Relaxed surfaces of ScTi2SbNbGaO12 (Cm)

Miller indices refer to the conventional cell with roughly a = 6.6 Å, b = 6.6 Å, c = 9.1 Å, beta = 90.1°. A slab's termination, or an adsorbate's site, needn't be the most stable one. Unless it was free, the lattice is the bulk crystal's, which may come from another functional.

A (010) slab (4 Ga, 4 Nb, 48 O, 4 Sb, 4 Sc and 8 Ti atoms), relaxed in r2SCAN:
72
Lattice="6.6259 0 0 -0.0107 9.165 0 0 0 27.3502" pbc="T T F"
O 0.01 1.671 7.296
O 0.009 4.561 7.385
O -0.003 7.478 7.369
Ti 0.066 3.039 8.366
Sc 0.01 9.15 8.362
O 2.099 3.033 8.591
O 4.569 3.044 8.605
O 4.516 6.103 8.637
Sb 6.586 6.059 8.619
O 2.112 9.153 8.632
O 4.519 9.155 8.614
O 2.07 6.115 8.664
Ti 3.249 7.612 8.946
Nb 3.405 1.555 8.953
Ga 3.301 4.589 8.957
O 0.007 1.583 9.931
O -0.005 4.601 9.957
O 6.606 7.564 10.024
O 3.351 1.592 10.779
O 3.319 4.571 10.836
O 3.304 7.586 10.75
Nb 0.14 1.581 11.776
Ga 0.024 4.622 11.861
Ti 6.55 7.637 11.87
O 1.269 0.012 12.004
O 5.327 3.049 11.993
O 1.339 3.051 11.97
O 1.305 6.122 12.008
O 5.301 6.127 12.008
O 5.4 9.154 12.021
Sb 3.285 6.071 12.119
Ti 3.46 3.072 12.239
Sc 3.356 0.014 12.257
O 3.333 1.674 13.399
O 3.332 4.559 13.409
O 3.312 7.53 13.399
O 0.019 4.559 13.941
O 0.02 1.674 13.951
O -0.001 7.53 13.952
Sc 0.043 0.014 15.093
Ti 0.147 3.072 15.112
Sb 6.598 6.071 15.232
O 4.582 0.012 15.346
O 1.988 6.127 15.342
O 4.618 6.122 15.342
O 2.087 9.154 15.329
O 2.014 3.049 15.358
O 4.652 3.051 15.38
Ga 3.337 4.622 15.489
Ti 3.237 7.637 15.48
Nb 3.453 1.581 15.574
O 0.006 4.571 16.515
O 0.038 1.592 16.571
O -0.009 7.586 16.6
O 3.293 7.564 17.327
O 3.32 1.583 17.419
O 3.308 4.601 17.393
Nb 0.093 1.555 18.397
Ga 6.614 4.589 18.393
Ti 6.562 7.612 18.405
O 1.256 3.044 18.745
O 1.203 6.103 18.713
Sb 3.273 6.059 18.731
O 5.383 6.115 18.686
O 1.206 9.155 18.736
O 5.425 9.153 18.719
O 5.412 3.033 18.759
Ti 3.379 3.039 18.985
Sc 3.323 9.15 18.988
O 3.322 4.561 19.965
O 3.31 7.478 19.981
O 3.323 1.671 20.054

A (110) slab (3 Ga, 3 Nb, 36 O, 3 Sb, 3 Sc and 6 Ti atoms), relaxed in r2SCAN with the first 20 atoms held:
54
Lattice="4.6568 0 0 -0.0076 9.165 0 0 0 28.4069" pbc="T T F"
O 3.289 3.071 11.644
O 0.972 1.635 12.13
O 0.955 4.557 12.139
O 0.97 7.544 12.106
Sb 0.015 6.067 13.012
Sc 0.095 0.001 13.086
Ti 0.182 3.055 13.175
O 3.805 1.634 13.976
O 3.812 4.556 13.962
O 3.777 7.542 13.979
O 1.469 6.106 14.448
O 1.493 3.053 14.47
O 1.547 9.133 14.528
Ti 2.329 7.596 15.299
Ga 2.421 4.602 15.387
Nb 2.553 1.559 15.516
O 3.346 3.067 16.3
O 3.318 6.104 16.275
O 3.306 9.151 16.266
O 1.027 7.54 16.763
O 0.769 1.66 7.417
O 0.576 7.453 7.354
O 0.673 4.541 7.46
Sc 0.124 9.164 8.302
Ti 0.243 3.006 8.415
Sb 0.032 6.044 8.503
O 3.656 1.59 9.232
O 3.6 4.586 9.245
O 3.605 7.547 9.292
O 1.422 3.052 9.83
O 1.437 9.129 9.843
O 1.388 6.113 9.884
Ga 2.378 4.623 10.738
Ti 2.316 7.68 10.669
Nb 2.514 1.603 10.763
O 3.269 6.117 11.637
O 3.227 9.164 11.608
O 1.022 1.633 16.819
O 1.011 4.548 16.806
Sb 0.056 6.069 17.668
Sc 0.191 9.155 17.737
Ti 0.219 3.085 17.759
O 3.787 1.612 18.634
O 3.783 4.552 18.569
O 3.761 7.558 18.626
O 1.351 6.092 19.15
O 1.364 3.052 19.169
O 1.395 0.052 19.363
Ga 2.438 4.598 19.918
Ti 2.571 7.58 20.039
Nb 2.631 1.487 20.081
O 2.947 6.129 20.945
O 2.93 3.059 21.006
O 3.248 9.128 20.987

A (100) slab (4 Ga, 4 Nb, 48 O, 4 Sb, 4 Sc and 8 Ti atoms), relaxed in r2SCAN with the first 30 atoms held:
72
Lattice="6.5454 0 0 0 9.165 0 0 0 27.4741" pbc="T T F"
Sb 0 6.063 12.032
Ti 3.273 7.594 11.973
O 1.298 1.631 12.09
O 5.248 1.631 12.09
O 1.281 4.553 12.087
Ga 3.273 4.6 12.099
O 5.264 4.553 12.087
O 1.316 7.539 12.076
O 5.229 7.539 12.076
Sc 0 9.162 12.137
Nb 3.273 1.557 12.282
Ti 0 3.051 12.264
O 3.273 9.148 13.349
O 3.273 3.065 13.398
O 3.273 6.101 13.362
O 0 3.048 14.107
O 0 6.101 14.076
O 0 9.127 14.189
Sb 3.273 6.059 15.345
Ti 0 7.59 15.286
O 1.975 1.627 15.403
O 4.571 1.627 15.403
O 1.992 4.549 15.4
O 4.554 4.549 15.4
Ga 0 4.596 15.412
O 1.957 7.535 15.389
O 4.589 7.535 15.389
Sc 3.273 9.158 15.45
Nb 0 1.553 15.595
Ti 3.273 3.047 15.576
O 0 3.034 7.621
O 0 6.08 7.626
O 0 9.141 7.559
Ti 0 7.535 8.564
O 2.032 7.512 8.618
O 4.514 7.512 8.618
Nb 0 1.533 8.675
O 2.046 1.63 8.684
O 4.499 1.63 8.684
O 2.045 4.538 8.659
O 4.5 4.538 8.659
Ga 0 4.533 8.808
Sc 3.273 0.009 8.868
Sb 3.273 6.037 8.862
Ti 3.273 2.995 9.034
O 0 0.015 10.095
O 0 6.072 10.098
O 0 3.033 10.189
O 3.273 3.064 10.83
O 3.273 6.08 10.805
O 3.273 9.108 10.864
O 0 0 16.732
O 0 6.076 16.674
O 0 3.094 16.803
O 3.273 3.051 17.402
O 3.273 6.076 17.395
O 3.273 0.092 17.519
Ti 0 3.006 18.633
Sb 0 6.041 18.571
Sc 0 9.147 18.713
Ga 3.273 4.537 18.757
O 1.231 1.628 18.927
O 5.314 1.628 18.927
O 1.225 4.543 18.904
O 5.32 4.543 18.904
Ti 3.273 7.449 18.927
O 1.246 7.5 18.917
O 5.3 7.5 18.917
Nb 3.273 1.429 19.012
O 3.273 3.028 19.937
O 3.273 6.058 19.934
O 3.273 9.065 20.069
